Relaxed surfaces of ZrCuGeSi (P4/nmm)

Miller indices refer to the conventional cell with roughly a = 3.8 Å, c = 9.1 Å. A slab's termination, or an adsorbate's site, needn't be the most stable one. Unless it was free, the lattice is the bulk crystal's, which may come from another functional.

A (001) slab (8 Cu, 8 Ge, 8 Si and 8 Zr atoms), relaxed in r2SCAN:
32
Lattice="3.745 0 0 0 7.4901 0 0 0 33.2646" pbc="T T F"
Ge 0.936 5.472 7.113
Ge 2.809 4.396 8.257
Zr 0.936 2.883 9.737
Zr 0.936 6.474 9.761
Si 2.809 0.93 10.356
Si 2.809 4.701 10.726
Cu 0.936 0.94 11.988
Cu 2.809 2.737 12.019
Cu 0.936 4.686 12.119
Cu 2.809 6.641 12.068
Si 0.936 2.784 13.534
Si 0.936 6.581 13.56
Zr 2.809 0.95 14.434
Zr 2.809 4.673 14.438
Ge 0.936 0.937 16.636
Ge 2.809 2.808 16.628
Ge 0.936 4.681 16.624
Ge 2.809 6.554 16.64
Zr 0.936 2.795 18.83
Zr 0.936 6.562 18.827
Si 2.809 0.961 19.731
Si 2.809 4.654 19.704
Cu 2.809 6.549 21.146
Cu 0.936 1.008 21.246
Cu 0.936 4.594 21.196
Cu 2.809 2.805 21.276
Si 0.936 6.534 22.539
Si 0.936 2.815 22.908
Zr 2.809 0.862 23.528
Zr 2.809 4.761 23.504
Ge 0.936 6.839 25.008
Ge 2.809 5.763 26.151

A (001) slab (4 Cu, 4 Ge, 4 Si and 4 Zr atoms), relaxed in r2SCAN with the first 7 atoms held:
16
Lattice="3.745 0 0 0 3.745 0 0 0 31.0671" pbc="T T F"
Zr 2.809 2.809 12.237
Ge 2.809 0.936 14.435
Ge 0.936 2.809 14.435
Zr 0.936 0.936 16.632
Si 2.809 2.809 17.519
Cu 2.809 0.936 19.001
Cu 0.936 2.809 19.001
Zr 0.936 0.936 7.674
Si 2.809 2.809 8.18
Cu 2.809 0.936 9.826
Cu 0.936 2.809 9.826
Si 0.936 0.936 11.31
Si 0.936 0.936 20.511
Zr 2.809 2.809 21.314
Ge 2.809 0.936 23.57
Ge 0.936 2.809 23.57

A (102) slab (8 Cu, 8 Ge, 8 Si and 8 Zr atoms), relaxed in r2SCAN:
32
Lattice="3.745 0 0 0 11.811 0 0 0 25.1349" pbc="T T F"
Ge 0.936 4.021 7.444
Cu 0.936 10.019 7.63
Zr 0.936 1.249 7.785
Si 0.936 7.729 8.035
Si 2.809 11.22 8.249
Ge 2.809 3.037 8.921
Zr 2.809 5.84 8.919
Cu 2.809 8.845 8.855
Cu 0.936 7.661 10.402
Zr 0.936 10.694 10.403
Ge 0.936 1.788 10.469
Si 0.936 5.305 10.876
Si 2.809 8.82 11.287
Ge 2.809 0.574 11.851
Zr 2.809 3.457 11.853
Cu 2.809 6.465 11.852
Cu 0.936 5.282 13.282
Zr 0.936 8.291 13.282
Ge 0.936 11.173 13.284
Si 0.936 2.928 13.848
Si 2.809 6.442 14.259
Zr 2.809 1.053 14.732
Cu 2.809 4.087 14.733
Ge 2.809 9.959 14.666
Zr 0.936 5.907 16.216
Ge 0.936 8.71 16.214
Cu 0.936 2.902 16.28
Si 0.936 0.528 16.886
Si 2.809 4.019 17.099
Zr 2.809 10.498 17.35
Cu 2.809 1.728 17.505
Ge 2.809 7.726 17.691

A (112) slab (10 Cu, 10 Ge, 10 Si and 10 Zr atoms), relaxed in r2SCAN:
40
Lattice="5.2963 0 0 0 10.557 0 0 0 24.9668" pbc="T T F"
Si 0 9.997 7.497
Ge 1.353 2.607 7.841
Ge 3.943 2.607 7.841
Cu 1.321 7.983 7.903
Cu 3.976 7.983 7.903
Zr 2.648 0.015 7.998
Zr 2.648 5.263 8.044
Si 0 6.07 8.234
Si 2.648 8.54 9.784
Zr 0 3.905 10.108
Ge 1.333 1.321 10.154
Ge 3.963 1.321 10.154
Cu 1.308 6.606 10.226
Cu 3.989 6.606 10.226
Zr 0 9.274 10.276
Si 2.648 4.608 10.6
Si 0 7.222 12.146
Zr 2.648 2.55 12.462
Cu 1.314 5.243 12.483
Cu 3.983 5.243 12.483
Zr 2.648 7.936 12.505
Ge 1.341 10.521 12.483
Ge 3.955 10.521 12.483
Si 0 3.264 12.82
Si 2.648 5.878 14.367
Zr 0 1.212 14.691
Cu 1.308 3.88 14.741
Cu 3.989 3.88 14.741
Ge 1.333 9.165 14.813
Ge 3.963 9.165 14.813
Zr 0 6.581 14.858
Si 2.648 1.945 15.183
Si 0 4.415 16.733
Zr 2.648 5.223 16.923
Zr 2.648 10.471 16.968
Cu 1.321 2.503 17.064
Cu 3.976 2.503 17.064
Ge 1.353 7.879 17.126
Ge 3.943 7.879 17.126
Si 0 0.489 17.47

A (111) slab (20 Cu, 20 Ge, 20 Si and 20 Zr atoms), relaxed in r2SCAN:
80
Lattice="9.8704 0 0 -2.8419 10.2042 0 0 0 27.7169" pbc="T T F"
Si 0.096 0.027 7.681
Si -1.325 5.129 7.681
Ge 2.382 0.662 7.894
Ge 0.961 5.764 7.894
Zr 0.316 2.837 8.33
Zr -1.105 7.94 8.33
Cu 8.063 0.908 8.744
Cu 7.371 3.391 8.745
Cu 6.642 6.01 8.744
Cu 5.95 8.493 8.745
Zr 5.206 1.45 9.521
Si 5.339 4.236 9.535
Zr 3.785 6.552 9.521
Si 3.918 9.338 9.535
Ge 2.461 2.116 10.086
Ge 1.779 4.562 10.087
Ge 1.04 7.218 10.086
Ge 0.358 9.665 10.087
Si 8.736 2.433 10.451
Si 7.315 7.535 10.451
Zr 0.434 0.121 10.638
Zr -0.987 5.223 10.638
Cu 7.415 0.664 11.333
Cu 6.691 3.265 11.333
Cu 5.994 5.767 11.333
Cu 5.27 8.367 11.333
Zr 3.812 3.81 11.913
Zr 2.391 8.912 11.913
Si 5.304 1.477 12.186
Si 3.883 6.579 12.186
Ge 1.727 1.86 12.576
Ge 1.019 4.403 12.577
Ge 0.306 6.962 12.576
Ge -0.402 9.506 12.577
Si 7.358 4.798 13.028
Si 5.937 9.9 13.028
Zr 8.858 2.467 13.261
Zr 7.437 7.569 13.261
Cu 6.676 0.474 13.858
Cu 5.96 3.046 13.858
Cu 5.255 5.576 13.858
Cu 4.539 8.148 13.858
Zr 3.778 1.052 14.455
Zr 2.357 6.154 14.455
Si 3.857 3.823 14.689
Si 2.436 8.925 14.689
Ge 1.038 1.659 15.141
Ge 0.326 4.218 15.14
Ge -0.383 6.761 15.141
Ge -1.095 9.32 15.14
Si 7.332 2.042 15.531
Si 5.911 7.144 15.531
Zr 7.403 4.811 15.804
Zr 5.983 9.913 15.804
Cu 5.945 0.254 16.384
Cu 5.221 2.855 16.384
Cu 4.524 5.357 16.384
Cu 3.8 7.957 16.384
Zr 2.331 3.398 17.078
Zr 0.91 8.5 17.078
Si 3.9 1.086 17.266
Si 2.479 6.188 17.266
Ge 0.305 1.403 17.631
Ge -0.435 4.059 17.63
Ge -1.116 6.506 17.631
Ge -1.856 9.161 17.63
Zr 7.43 2.069 18.196
Si 5.876 4.385 18.182
Zr 6.009 7.172 18.196
Si 4.455 9.487 18.182
Cu 5.265 0.128 18.972
Cu 4.573 2.611 18.972
Cu 3.844 5.231 18.972
Cu 3.152 7.713 18.972
Zr 2.449 0.682 19.387
Zr 1.028 5.784 19.387
Ge 0.384 2.857 19.823
Ge -1.037 7.959 19.823
Si 2.67 3.492 20.036
Si 1.249 8.594 20.036

A (113) slab (24 Cu, 24 Ge, 24 Si and 24 Zr atoms), relaxed in r2SCAN:
96
Lattice="10.5926 0 0 2.6481 12.1043 0 0 0 26.9877" pbc="T T F"
Zr 2.647 4.499 8.203
Zr 7.943 4.499 8.203
Ge 2.647 1.818 8.485
Ge 7.943 1.818 8.485
Si 5.296 5 8.495
Si 10.592 5 8.495
Cu 3.973 6.966 8.505
Cu 6.619 6.966 8.505
Cu 9.269 6.966 8.505
Cu 11.915 6.966 8.505
Si 5.295 8.982 8.475
Si 10.592 8.982 8.475
Zr 2.647 9.445 9.085
Zr 7.943 9.445 9.085
Ge 3.918 11.984 9.376
Ge 6.676 11.986 9.377
Ge 9.214 11.984 9.376
Ge 11.973 11.986 9.377
Zr 5.295 2.512 9.935
Zr 10.591 2.512 9.935
Si 2.648 7.129 10.471
Si 7.944 7.129 10.471
Si 2.648 3.246 10.601
Si 7.944 3.246 10.601
Cu 1.278 5.179 10.583
Cu 4.018 5.18 10.583
Cu 6.574 5.179 10.583
Cu 9.314 5.18 10.583
Zr 5.296 7.809 11.081
Zr 10.592 7.809 11.081
Ge 3.961 10.317 11.48
Ge 6.632 10.316 11.48
Ge 9.257 10.317 11.48
Ge 11.928 10.316 11.48
Zr 2.648 0.744 11.867
Zr 7.944 0.744 11.867
Si 5.297 1.39 12.463
Si 10.593 1.39 12.463
Cu 1.304 3.4 12.533
Cu 3.992 3.401 12.533
Cu 6.6 3.4 12.533
Cu 9.288 3.401 12.533
Si 5.296 5.427 12.584
Si 10.593 5.427 12.584
Zr 2.648 6.06 13.075
Zr 7.944 6.06 13.075
Ge 3.96 8.596 13.494
Ge 6.632 8.598 13.494
Ge 9.257 8.596 13.494
Ge 11.929 8.598 13.494
Zr 2.648 11.134 13.913
Zr 7.945 11.134 13.913
Si 5.296 11.767 14.403
Si 10.593 11.767 14.403
Cu 1.344 1.689 14.455
Cu 3.952 1.689 14.454
Cu 6.641 1.689 14.455
Cu 9.249 1.689 14.454
Si 2.648 3.7 14.524
Si 7.944 3.7 14.524
Zr 5.297 4.345 15.12
Zr 10.593 4.345 15.12
Ge 3.961 6.878 15.508
Ge 6.632 6.877 15.508
Ge 9.257 6.878 15.508
Ge 11.928 6.877 15.508
Zr 5.296 9.385 15.907
Zr 10.593 9.385 15.907
Si 5.297 1.843 16.387
Si 10.593 1.843 16.387
Cu 4.019 12.015 16.404
Cu 6.575 12.014 16.405
Cu 9.315 12.015 16.404
Cu 11.871 12.014 16.405
Si 2.648 10.065 16.517
Si 7.945 10.065 16.517
Zr 2.65 2.578 17.053
Zr 7.946 2.578 17.053
Ge 1.378 5.21 17.612
Ge 3.916 5.208 17.611
Ge 6.675 5.21 17.612
Ge 9.213 5.208 17.611
Zr 2.649 7.749 17.903
Zr 7.945 7.749 17.903
Si 2.649 0.09 18.493
Si 7.945 0.09 18.493
Ge 5.298 3.272 18.502
Ge 10.594 3.272 18.502
Si 5.297 8.212 18.512
Si 10.593 8.212 18.512
Cu 3.974 10.228 18.483
Cu 6.62 10.228 18.482
Cu 9.27 10.228 18.483
Cu 11.916 10.228 18.482
Zr 5.297 0.59 18.785
Zr 10.594 0.59 18.785

A (001) slab (16 Cu, 16 Ge, 16 Si and 16 Zr atoms), relaxed in r2SCAN:
64
Lattice="3.745 0 0 0 14.9802 0 0 0 33.2646" pbc="T T F"
Ge 0.936 1.52 6.883
Ge 0.936 4.085 6.889
Ge 2.809 0.767 8.287
Ge 2.809 4.846 8.288
Zr 0.936 2.806 9.671
Zr 0.936 6.45 9.756
Zr 0.936 10.298 9.846
Zr 0.936 14.145 9.751
Si 2.809 8.418 10.319
Si 2.809 12.178 10.315
Si 2.809 0.967 10.719
Si 2.809 4.65 10.723
Cu 2.809 6.614 12.006
Cu 0.936 8.427 11.967
Cu 2.809 10.3 11.982
Cu 0.936 12.173 11.963
Cu 2.809 13.984 12.005
Cu 0.936 0.959 12.115
Cu 2.809 2.807 12.121
Cu 0.936 4.656 12.12
Si 0.936 6.59 13.513
Si 0.936 10.301 13.453
Si 0.936 14.009 13.513
Si 0.936 2.805 13.648
Zr 2.809 8.438 14.418
Zr 2.809 12.166 14.418
Zr 2.809 0.916 14.456
Zr 2.809 4.697 14.452
Ge 0.936 0.928 16.645
Ge 0.936 4.669 16.638
Ge 2.809 6.566 16.627
Ge 0.936 8.433 16.609
Ge 2.809 10.308 16.619
Ge 0.936 12.184 16.624
Ge 2.809 14.031 16.641
Ge 2.809 2.802 16.656
Zr 0.936 2.798 18.846
Zr 0.936 6.538 18.813
Zr 0.936 10.319 18.809
Zr 0.936 14.049 18.847
Si 2.809 8.43 19.617
Si 2.809 0.934 19.811
Si 2.809 4.645 19.751
Si 2.809 12.206 19.752
Cu 2.809 6.579 21.145
Cu 0.936 8.428 21.143
Cu 2.809 10.276 21.149
Cu 0.936 0.935 21.282
Cu 2.809 2.809 21.298
Cu 0.936 4.621 21.258
Cu 0.936 12.231 21.26
Cu 2.809 14.042 21.301
Si 0.936 6.586 22.542
Si 0.936 10.268 22.545
Si 0.936 2.817 22.946
Si 0.936 14.037 22.949
Zr 2.809 0.937 23.419
Zr 2.809 4.785 23.509
Zr 2.809 12.07 23.514
Zr 2.809 8.429 23.593
Ge 0.936 6.389 24.976
Ge 0.936 10.468 24.978
Ge 2.809 7.15 26.375
Ge 2.809 9.715 26.381
